Relaxed structures: amorphous Hf94Zr6 oxynitride with 47% N

A learned potential made each cell by melting and quenching, and DFT then relaxed it at 0 K.

A cell of the glass, with its volume free (Hf35N28O32Zr2), relaxed in r2SCAN+rVV10:
97
Lattice="10.7422 0 0 0 10.7422 0 0 0 10.7422" pbc="T T T"
Hf 1.981 5.585 0.243
N 5.476 7.076 0.442
Hf 1.444 10.306 0.535
Hf 0.194 2.696 0.577
O 5.734 1.944 0.743
Hf 3.835 2.566 0.801
N 10.372 9.295 0.771
O 6.854 4.59 0.993
O 9.302 3.821 1.117
N 8.597 6.797 1.097
N 7.99 1.364 1.297
O 2.907 0.929 1.526
O 1.834 3.645 1.507
Hf 4.986 5.437 1.631
O 0.91 6.527 1.772
Hf 6.918 8.075 1.827
O 5.754 9.772 1.844
N 0.288 1.097 1.912
Hf 10.178 7.828 2.23
Hf 9.248 0.245 2.404
Hf 8.342 5.163 2.374
O 3.256 6.041 2.411
N 1.932 9.341 2.448
N 4.64 3.51 2.585
Hf 6.535 2.318 2.658
N 8.432 9.029 2.934
N 6.414 6.422 3.025
Hf 1.781 0.548 3.302
Hf 2.617 4.127 3.448
Hf 2.213 7.593 3.527
O 7.282 3.889 3.695
Hf 4.912 9.996 3.662
O 9.13 6.33 3.765
N 5.974 1.091 4.077
N 8.914 1.256 4.136
O 1.55 2.537 4.168
N 0.267 7.88 4.366
N 3.517 0.518 4.463
N 1.77 5.609 4.572
Hf 5.896 5.047 4.671
Zr 8.025 7.962 4.748
O 10.087 3.976 4.819
N 3.763 8.516 4.754
N 4.035 4.058 5.108
O 6.314 9.408 5.083
N 0.856 0.011 5.285
Hf 10.493 2.125 5.281
Hf 10.556 5.855 5.286
Hf 7.542 0.494 5.444
Hf 4.555 2.053 5.395
N 6.543 6.789 5.656
O 8.732 9.611 5.852
Hf 10.696 9.07 6.048
Hf 2.787 10.237 6.075
O 9.129 7.088 6.304
Hf 5.076 8.048 6.339
O 6.644 4.313 6.397
Hf 2.667 5.186 6.38
N 6.098 1.582 6.721
O 8.883 1.538 6.812
O 1.88 8.544 6.757
O 4.011 6.431 6.875
O 3.312 1.315 7.026
O 0.595 2.281 7.215
N 0.852 5.889 7.232
O 8.998 4.528 7.342
Hf 7.543 6.03 7.302
O 4.425 9.691 7.408
Hf 7.551 2.942 7.655
O 3.338 3.991 7.911
Hf 4.923 0.834 8.334
N 10.656 9.389 8.29
Hf 10.059 0.733 8.495
N 5.943 7.161 8.466
Hf 1.966 2.551 8.625
Hf 1.579 7.906 8.646
Hf 10.398 5.215 8.682
Hf 4.567 5.256 8.909
O 8.773 6.739 8.927
N 6.8 4.54 9.084
O 6.671 1.718 9.231
O 9.14 2.768 9.34
N 3.16 6.737 9.48
N 8.594 10.646 9.527
O 3.695 1.871 9.574
Hf 4.627 8.233 9.743
N 1.035 4.085 9.782
Hf 9.349 8.742 9.833
O 5.225 10.22 9.787
N 0.852 1.239 9.887
O 0.429 6.775 9.869
O 2.55 9.255 9.884
Zr 7.216 6.321 10.232
Hf 7.601 3.027 10.625
O 7.38 8.744 10.624
Hf 6.931 0.042 10.705
N 3.944 4.547 10.734

A cell of the glass, with its volume free (Hf36N30O33Zr3), relaxed in r2SCAN+rVV10:
102
Lattice="10.8957 0 0 0 10.8957 0 0 0 10.8957" pbc="T T T"
Hf 3.232 0.198 0.216
Hf 9.599 8.066 0.197
O 7.012 0.918 0.298
N 10.057 3.72 0.318
N 2.074 4.08 0.395
N 10.068 0.965 0.636
O 10.415 6.31 0.817
Hf 0.771 2.302 0.906
O 7.444 3.505 0.97
O 7.918 6.564 0.957
N 8.016 9.333 1.198
N 3.125 9.312 1.454
O 10.853 9.284 1.523
N 2.5 6.671 1.614
Hf 5.927 9.797 1.602
Hf 5.954 2.14 1.674
Hf 8.856 4.868 1.707
O 4.752 0.511 1.799
N 5.602 7.673 1.762
N 4.615 3.786 1.865
O 2.104 0.982 1.96
Hf 9.345 10.63 2.224
Hf 2.565 4.809 2.402
O 8.002 1.18 2.65
Hf 1.522 9.971 2.625
Hf 7.482 7.589 2.81
O 1.18 3.125 2.894
Hf 3.851 7.724 2.854
O 7.051 5.398 3.201
O 9.37 6.384 3.348
O 9.206 3.693 3.423
O 4.097 5.75 3.441
O 9.059 8.967 3.602
N 6.237 9.451 3.662
O 10.874 0.16 3.779
N 5.774 2.178 3.78
Hf 2.613 1.912 3.922
Hf 5.451 4.25 3.925
O 1.52 8.488 3.971
O 1.366 5.444 4.073
N 3.08 10.829 4.281
Hf 7.827 2.101 4.387
O 3.432 3.684 4.418
Zr 10.881 7.18 4.534
Hf 10.853 3.542 4.597
Zr 5.392 0.042 4.71
O 7.222 7.337 4.83
N 3.879 7.623 4.956
Hf 8.325 5.597 5.113
O 7.175 3.928 5.305
Hf 3.081 5.714 5.337
N 7.333 0.422 5.431
Hf 8.195 9.363 5.394
O 9.574 2.148 5.583
N 1.371 2.219 5.564
Hf 2.826 9.286 5.567
N 10.315 5.12 5.747
Hf 0.065 0.477 5.897
N 9.731 7.781 6.066
N 4.962 5.413 6.21
Hf 5.601 7.543 6.184
O 1.652 7.09 6.445
N 4.67 9.718 6.363
O 1.237 9.815 6.723
O 9.337 10.545 6.653
O 6.09 2.276 6.861
O 7.219 8.683 7.018
O 2.398 4.64 7.051
N 7.675 5.859 7.141
Hf 6.439 4.252 7.298
Hf 0.514 5.603 7.381
Hf 7.845 1.115 7.455
Hf 1.768 2.571 7.63
O 0.331 1.214 7.828
O 3.366 1.433 7.811
Hf 8.679 7.423 7.854
N 4.941 7.51 8.164
Hf 3.864 5.817 8.366
Hf 1.366 8.512 8.407
Hf 4.744 9.513 8.447
N 6.268 0.156 8.471
Hf 5.068 1.904 8.577
O 0.599 3.967 8.641
O 7.709 2.916 8.699
N 4.879 3.996 8.768
O 10.213 6.317 8.832
N 8.881 0.597 9.198
N 2.008 6.647 9.262
N 2.848 9.528 9.419
Hf 10.865 0.21 9.633
N 10.738 9.041 9.571
N 8.007 8.139 9.677
Hf 7.47 10.196 9.948
N 1.666 1.266 10.285
Hf 0.498 5.144 10.391
N 4.508 6.066 10.419
N 5.48 9.242 10.476
O 4.516 1.915 10.597
Hf 8.561 2.289 10.552
Zr 6.254 7.253 10.645
Hf 4.082 4.008 10.826
Hf 3.124 7.625 10.843

A cell of the glass, with its volume free (Hf35N28O32Zr2), relaxed in r2SCAN+rVV10:
97
Lattice="10.8368 0 0 0 10.8368 0 0 0 10.8368" pbc="T T T"
O 8.049 4.199 0.021
Hf 1.306 10.829 0.071
N 5.43 3.327 0.229
N 2.703 4.019 0.191
N 10.482 3.526 0.399
Hf 3.896 2.016 0.572
Hf 6.33 5.355 0.647
Hf 4.28 9.455 0.592
O 7.946 6.63 0.689
Hf 1.493 7.574 0.692
Hf 9.771 5.412 0.911
N 0.566 9.309 1.22
O 1.273 1.615 1.252
N 4.515 6.029 1.27
Hf 7.041 2.524 1.393
Hf 7.44 8.433 1.352
N 3.433 0.179 1.83
O 3.169 8.118 1.81
Hf 2.914 4.901 2.009
N 1.027 5.923 1.965
Hf 10.252 2.268 2.188
N 5.647 9.1 2.297
O 6.449 4.316 2.391
O 9.746 0.407 2.52
N 3.465 2.993 2.523
O 5.982 1.417 2.602
O 8.509 3 2.72
O 8.843 8.393 2.8
O 9.349 5.533 2.955
Hf 4.671 7.244 3.015
Hf 2.182 1.468 3.086
Hf 10.549 9.561 3.156
Hf 4.94 10.718 3.278
O 6.669 6.813 3.364
N 0.572 2.631 3.793
Hf 0.277 5.936 3.918
Hf 7.649 4.602 4.062
N 3.778 5.508 4.109
O 1.325 10.624 4.082
Hf 4.572 3.349 4.243
O 0.815 7.824 4.28
O 3.699 1.246 4.505
Hf 8.113 7.639 4.668
N 6.435 3.265 4.949
N 4.305 9.43 4.939
N 9.526 9.217 5.118
O 1.048 4.772 5.448
O 9.722 6.56 5.37
N 9.096 3.776 5.5
O 6.92 0.472 5.641
Hf 2.687 10.519 5.557
Hf 0.118 2.903 5.743
N 7.273 5.93 5.917
O 3.596 3.419 5.983
O 7.012 8.566 6.131
Zr 2.973 5.366 6.152
Hf 7.657 2.402 6.287
Hf 0.091 8.097 6.342
Hf 8.553 10.248 6.524
Hf 5.53 10.067 6.554
N 9.608 1.228 6.674
O 1.588 1.535 6.671
O 1.616 9.574 7.036
O 3.909 0.261 7.128
Hf 8.929 5.195 7.073
N 1.788 6.942 7.055
Hf 6.251 6.913 7.402
O 4.293 6.217 7.503
Hf 3.409 2.191 7.707
O 10.144 6.782 7.75
Hf 0.244 0.338 7.804
O 5.419 2.33 7.831
O 4.989 8.59 7.847
N 9.929 9.4 7.91
N 7.98 3.567 8
O 7.045 10.422 8.032
Zr 3.027 8.129 8.214
N 2.544 4.172 8.337
N 10.647 4.042 8.36
O 7.812 6.916 8.578
Hf 0.851 5.837 8.66
Hf 6.42 3.214 9.24
O 5.83 5.285 9.375
Hf 9.252 8.042 9.413
N 10.827 1.148 9.643
N 2.769 1.551 9.634
Hf 9.331 2.811 9.616
Hf 3.766 5.188 9.7
N 2.544 6.809 9.745
Hf 1.366 3.066 9.87
Hf 6.942 10.569 9.959
O 2.608 9.416 10.059
N 7.635 1.69 10.314
N 10.631 6.744 10.366
O 5.92 8.719 10.556
O 5.143 0.395 10.692
N 8.448 9.407 10.724

A cell of the glass, with its volume free (Hf35N28O32Zr2), relaxed in r2SCAN+rVV10:
97
Lattice="10.8145 0 0 0 10.8145 0 0 0 10.8145" pbc="T T T"
Zr 1.948 8.287 0.001
O 3.692 9.48 0.104
N 10.463 7.021 0.223
Hf 9.1 8.854 0.227
N 7.963 1.807 0.334
Hf 5.828 8.712 0.439
N 0.597 9.771 0.399
N 2.826 3.68 0.718
O 8.062 4.471 0.699
Hf 4.256 0.675 0.847
O 5.584 4.97 0.999
Hf 9.535 3.074 1.093
Hf 3.634 5.542 1.153
N 7.619 7.707 1.238
O 5.54 2.238 1.456
N 0.287 1.569 1.577
O 2.131 6.921 1.674
O 4.81 7.539 1.847
N 5.655 10.307 1.8
O 0.168 4.323 1.964
N 8.909 10.196 1.982
Hf 7.255 5.761 2.124
Hf 0.086 6.384 2.145
Hf 7.34 0.799 2.159
Hf 0.095 10.355 2.328
Hf 1.678 3.01 2.357
N 3.27 1.443 2.526
O 8.658 2.49 2.863
N 10.615 8.355 2.982
N 9.066 6.001 3.146
Hf 4.754 3.075 3.233
N 3.344 4.664 3.169
Hf 8.526 8.254 3.166
Hf 5.401 8.794 3.358
O 6.425 4.285 3.532
O 6.727 7.167 3.652
O 6.317 1.672 3.84
O 7.166 9.779 3.926
O 0.804 6.202 4.217
N 1.041 10.488 4.267
Hf 2.877 0.802 4.363
N 1.244 2.34 4.395
Hf 2.85 6.228 4.412
O 4.113 9.94 4.414
Hf 7.64 2.927 4.582
O 4.592 7.331 4.771
Zr 0.363 8.565 5.034
N 3.851 2.528 5.147
O 8.693 1.129 5.211
Hf 9.774 5.881 5.225
N 8.75 7.889 5.279
Hf 10.7 0.997 5.466
O 7.959 4.964 5.631
Hf 6.591 6.728 5.684
N 2.224 7.999 5.714
Hf 8.087 9.961 5.756
Hf 1.712 3.307 6.078
O 10.554 4.145 6.136
O 2.666 5.182 6.1
Hf 4.011 8.886 6.212
O 6.227 8.711 6.33
N 10.168 9.955 6.334
O 6.613 2.854 6.399
O 5.304 5.319 6.476
Hf 4.746 3.462 6.69
O 10.812 6.924 6.738
O 3.618 10.61 7.128
N 0.685 1.83 7.171
Hf 1.985 6.765 7.452
O 3.942 7.387 7.552
O 7.537 10.443 7.607
Hf 7.456 4.418 7.673
N 7.062 6.544 7.751
N 3.225 2.999 8.031
Hf 10.262 3.241 8.178
O 8.397 2.534 8.311
Hf 10.614 9.565 8.261
O 0.969 5.11 8.415
Hf 7.186 8.5 8.378
Hf 3.757 1.104 8.601
O 9.157 4.98 8.582
Hf 5.055 6.092 8.667
N 1.223 8.117 8.845
N 5.892 4.173 8.938
N 9.209 8.292 8.865
Hf 10.299 6.554 9.088
O 9.853 0.26 9.374
Hf 7.563 0.795 9.361
O 5.607 7.796 9.514
Hf 2.267 4.017 9.635
N 5.466 1.29 9.691
N 3.262 5.884 9.847
N 0.19 3.048 10.059
O 2.606 0.994 10.193
N 7.36 9.703 10.181
Hf 0.612 1.045 10.471
Hf 6.406 3.353 10.78

A cell of the glass, with its volume free (Hf37N30O33Zr2), relaxed in r2SCAN+rVV10:
102
Lattice="10.934 0 0 0 10.934 0 0 0 10.934" pbc="T T T"
Hf 5.848 5.249 0.008
N 10.41 1.445 0.063
Hf 8.678 2.847 0.224
N 1.714 4.344 0.22
O 0.284 9.606 0.19
O 7.69 0.805 0.333
Hf 9.334 10.455 0.382
N 2.656 1.645 0.535
O 3.613 6.619 0.455
O 5.658 8.878 0.905
N 4.545 3.951 1.148
O 3.091 9.604 1.179
Hf 10.355 5.891 1.252
Hf 0.852 2.593 1.365
N 5.36 0.692 1.552
N 6.783 5.912 1.602
N 10.252 3.896 1.77
Hf 7.426 7.856 1.834
Hf 2.832 5.201 2.015
N 1.182 6.527 2.069
N 7.848 2.767 2.161
O 9.223 7.121 2.245
O 8.439 10.036 2.16
Hf 4.094 2.153 2.395
Hf 7.318 0.784 2.514
Hf 4.753 9.841 2.673
N 2.36 3.354 2.854
Hf 6.633 4.301 3.053
N 0.19 1.509 3.167
Hf 9.527 3.027 3.43
N 6.138 8.293 3.481
Hf 1.596 7.545 3.738
N 3.397 0.767 3.883
N 3.163 5.991 3.903
N 3.353 8.766 3.87
N 5.271 2.927 4.002
N 6.221 10.823 4.034
O 8.718 1.31 4.297
O 0.813 9.492 4.347
Hf 1.7 2.212 4.389
N 5.83 5.592 4.468
N 8.219 4.151 4.582
Hf 4.654 7.325 4.628
Hf 10.362 0.145 4.81
O 9.107 9.503 4.974
Hf 2.573 10.261 5.138
Hf 4.17 4.528 5.165
Hf 7.105 9.141 5.163
Hf 5.458 1.249 5.328
O 0.079 3.34 5.382
O 8.256 7.141 5.42
O 0.614 7.054 5.529
O 1.218 0.713 5.757
Hf 7.369 5.438 5.843
O 2.818 3.179 5.93
O 5.689 7.923 6.338
Zr 8.997 2.749 6.368
Hf 9.759 8.092 6.359
N 3.468 6.166 6.501
O 6.2 10.473 6.498
O 3.931 0.479 6.613
N 6.966 1.979 6.663
N 9.689 0.752 6.804
O 3.107 9.004 6.75
O 5.626 4.5 6.907
Hf 1.314 3.909 7.122
Hf 1.902 7.33 7.123
O 8.043 9.082 7.229
N 8.359 4.446 7.427
O 0.41 8.862 7.434
Hf 7.836 0.248 7.679
Hf 4.849 9.512 7.698
O 10.609 3.177 8.023
Hf 4.96 6.156 7.997
N 1.012 5.655 8.143
Hf 3.201 1.134 8.318
N 9.38 7.321 8.327
Hf 6.782 3.275 8.386
O 2.288 2.922 8.577
Zr 9.742 5.323 8.717
Hf 10.43 1.266 8.807
N 8.344 1.959 8.948
O 1.368 0.359 8.959
N 5.115 7.993 8.979
N 6.78 6.025 9.145
Hf 7.473 8.029 9.053
O 6.58 10.207 9.104
N 4.876 2.09 9.221
O 9.523 10.278 9.227
O 2.086 8.022 9.343
O 3.935 5.124 9.38
Hf 10.84 8.538 9.352
N 3.865 10.453 9.585
Hf 1.944 6.03 10.073
Hf 5.7 0.594 10.428
Hf 3.423 3.279 10.419
O 0.021 6.747 10.404
O 6.831 3.554 10.477
O 9.308 4.712 10.516
Hf 4.074 8.472 10.689
O 8.302 8.527 10.832
Hf 2.023 10.761 10.877

A cell of the glass, with its volume free (Hf35N28O32Zr2), relaxed in r2SCAN+rVV10:
97
Lattice="10.7339 0 0 0 10.7339 0 0 0 10.7339" pbc="T T T"
O 4.823 1.7 0.13
O 9.595 9.123 0.136
N 5.958 4.671 0.243
O 3.462 7.275 0.249
N 6.955 9.886 0.216
O 2.061 2.452 0.373
O 4.314 9.85 0.589
N 7.44 1.698 0.748
Hf 4.207 5.399 0.905
Hf 7.812 8.137 1.039
N 8.757 6.235 1.136
O 9.752 0.743 1.406
N 10.332 3.977 1.407
Hf 5.956 0.455 1.518
N 1.891 10.5 1.521
Zr 2.871 8.612 1.726
O 0.839 7.829 1.833
Hf 10.687 9.713 1.921
Hf 8.851 2.528 1.991
O 3.455 3.915 1.961
Hf 1.49 3.346 2.198
Zr 7.22 5.396 2.345
Hf 10.386 6.13 2.676
N 6.645 7.687 2.684
O 9.082 8.644 2.734
N 7.029 3.373 2.933
O 5.207 5.521 2.867
O 4.462 1.515 3.115
O 1.33 5.121 3.143
O 3.141 6.977 3.069
N 6.8 0.014 3.374
N 3.883 9.496 3.378
Hf 2.319 0.275 3.556
Hf 4.93 3.525 3.559
N 1.371 2.099 3.816
N 8.721 5.262 3.796
Hf 4.938 7.598 3.809
O 9.316 2.188 3.879
N 0.497 10.122 3.901
Hf 7.683 9.075 4.123
Hf 5.144 0.162 4.604
N 0.159 6.787 4.666
Hf 2.328 6.142 4.795
N 3.263 4.238 4.908
Hf 7.963 3.373 4.985
Hf 10.138 0.943 5.209
O 5.646 8.993 5.225
N 5.917 3.535 5.425
Hf 0.27 8.731 5.429
Hf 9.027 6.262 5.509
O 4.464 6.515 5.517
O 7.371 7.325 5.481
N 8.991 9.878 5.561
N 3.308 0.817 5.738
Hf 2.183 2.596 5.71
O 2.26 8.268 5.746
N 8.536 1.803 6.339
O 5.921 0.608 6.473
Hf 4.64 4.538 6.597
N 9.222 4.572 6.597
O 0.881 10.316 6.558
O 0.412 2.02 6.751
Hf 5.808 7.683 6.857
O 2.114 5.899 7.078
O 10.112 7.492 7.076
Hf 7.75 10.696 7.186
Hf 2.842 9.476 7.329
N 3.16 3.266 7.416
Hf 4.401 1.497 7.57
Hf 0.253 5.564 7.568
O 6.008 5.803 7.697
Hf 9.206 2.895 8.044
N 6.755 9 8.037
N 4.061 7.971 8.103
Hf 0.564 0.429 8.338
O 5.523 3.038 8.257
O 9.405 10.083 8.457
O 4.342 10.541 8.702
N 2.358 1.218 8.801
O 7.6 1.324 8.827
N 0.209 3.956 8.811
N 1.473 9.054 8.841
Hf 10.154 8.199 9.049
Hf 2.098 3.331 9.214
Hf 2.547 6.992 9.178
O 8.687 6.78 9.308
O 10.107 1.571 9.464
N 8.195 4.046 9.532
Hf 6.96 5.794 9.45
N 0.534 6.474 9.466
Hf 5.485 9.058 9.642
O 3.101 5.009 9.888
Hf 6.449 2.82 10.049
Hf 8.639 0.324 10.382
Hf 9.825 5.068 10.397
O 6.224 7.337 10.547
Hf 3.082 0.693 10.672
